Relaxed structures: In0.3125Ga0.6875As/In0.375Al0.5625Ga0.0625As on In0.25Al0.75As(001)

Each layer is strained to the substrate's lattice, and an alloy is one quasirandom cell.

Bulk In0.375Al0.5625Ga0.0625As, strained in its (001) plane (9 Al, 16 As, 1 Ga and 6 In atoms), relaxed in r2SCAN+rVV10:
32
Lattice="8.1614 0 0 0 8.1614 0 0 0 11.7332" pbc="T T T"
Al 4.115 0.001 0.687
In 8.115 0.001 0.681
Al 4.112 4.079 0.683
Al 8.126 4.08 0.678
As 2.037 4.081 1.971
As 2.142 0.001 2.083
As 6.116 4.082 2.149
As 6.004 0.001 2.261
In 2.074 2.078 3.619
Al 6.086 2.073 3.617
In 2.075 6.085 3.619
Al 6.087 6.091 3.616
As 8.064 2.04 5.044
As 8.064 6.121 5.043
As 4.18 2.15 5.159
As 4.181 6.013 5.157
In 4.11 8.161 6.65
Al 4.11 4.083 6.65
In 8.134 4.082 6.653
In 8.134 8.16 6.651
As 2.146 4.075 8.133
As 2.042 0 8.244
As 6.011 4.081 8.177
As 6.122 0.001 8.29
Al 2.074 2.069 9.587
Al 6.092 2.072 9.585
Ga 2.078 6.087 9.584
Al 6.095 6.09 9.581
As 8.151 2.15 10.913
As 8.151 6.014 10.917
As 4.097 2.041 11.023
As 4.103 6.119 11.026

A superlattice of the two layers (14 Al, 48 As, 16 Ga and 18 In atoms), relaxed in r2SCAN:
96
Lattice="8.1614 0 0 0 8.1614 0 0 0 35.0274" pbc="T T T"
In 8.159 4.099 0.737
In 4.086 8.148 0.736
In 8.159 8.144 0.727
Ga 4.094 4.103 0.787
As 6.044 4.17 2.241
As 2.039 0.006 2.349
As 2.122 4.079 2.278
As 6.126 8.072 2.311
Ga 2.057 2.055 3.726
In 6.113 2.057 3.745
Ga 2.054 6.109 3.705
Ga 6.11 6.106 3.709
As 4.093 6.12 5.107
As 8.15 6.107 5.09
As 0.099 2.049 5.207
As 3.987 2.04 5.225
Ga 0.002 4.113 6.534
Ga 4.078 4.115 6.535
Ga 0.002 8.125 6.536
Ga 4.078 8.125 6.536
As 6.119 4.081 7.931
As 2.041 4.181 7.88
As 2.05 8.059 7.898
As 6.107 0.001 7.951
Ga 2.054 6.108 9.342
Ga 6.106 6.109 9.344
In 2.056 2.051 9.362
Ga 6.102 2.055 9.36
As 0.014 6.121 10.679
As 8.063 2.034 10.801
As 4.064 6.045 10.752
As 4.173 2.128 10.876
In 0.016 4.12 12.331
Ga 4.077 4.127 12.289
In 0.015 8.116 12.342
In 4.072 8.126 12.332
As 2.159 4.085 13.843
As 6.01 4.203 13.759
As 6.121 8.042 13.895
As 2.049 0.004 13.975
Ga 2.087 2.079 15.312
In 6.088 2.08 15.252
Ga 2.081 6.089 15.306
Ga 6.082 6.081 15.3
As 8.146 6.006 16.632
As 0.075 2.15 16.704
As 4.019 2.041 16.825
As 4.098 6.115 16.753
In 8.127 8.14 18.149
Al 4.099 4.094 18.162
Al 8.139 4.096 18.152
Al 4.101 8.145 18.163
As 2.036 4.108 19.455
As 6.118 4.082 19.602
As 2.141 8.142 19.564
As 6.006 -0.001 19.713
In 2.075 2.08 21.069
Al 6.088 2.072 21.066
In 2.076 6.087 21.116
Al 6.087 6.09 21.066
As 8.064 2.041 22.49
As 8.052 6.12 22.504
As 4.182 2.152 22.604
As 4.195 6.011 22.62
In 4.111 0.004 24.093
In 8.13 0.002 24.097
Al 4.112 4.079 24.1
In 8.13 4.077 24.102
As 2.145 4.073 25.572
As 6.01 4.078 25.621
As 2.042 0 25.68
As 6.12 0.001 25.731
Al 2.072 2.066 27.019
Al 6.092 2.069 27.018
Ga 2.077 6.088 27.018
Al 6.094 6.091 27.015
As 8.148 2.146 28.338
As 8.148 6.017 28.348
As 4.097 2.039 28.443
As 4.103 6.12 28.453
Al 4.114 0.005 29.838
In 8.106 0.004 29.844
Al 4.113 4.075 29.828
Al 8.121 4.076 29.827
As 2.037 4.067 31.099
As 2.143 0.015 31.225
As 6.113 4.08 31.294
As 5.992 0.004 31.42
In 2.079 6.078 32.721
In 2.081 2.087 32.77
Al 6.081 2.081 32.769
Al 6.079 6.084 32.759
As 8.08 6.118 34.141
As 8.064 2.044 34.181
As 4.179 2.162 34.32
As 4.156 6.005 34.28
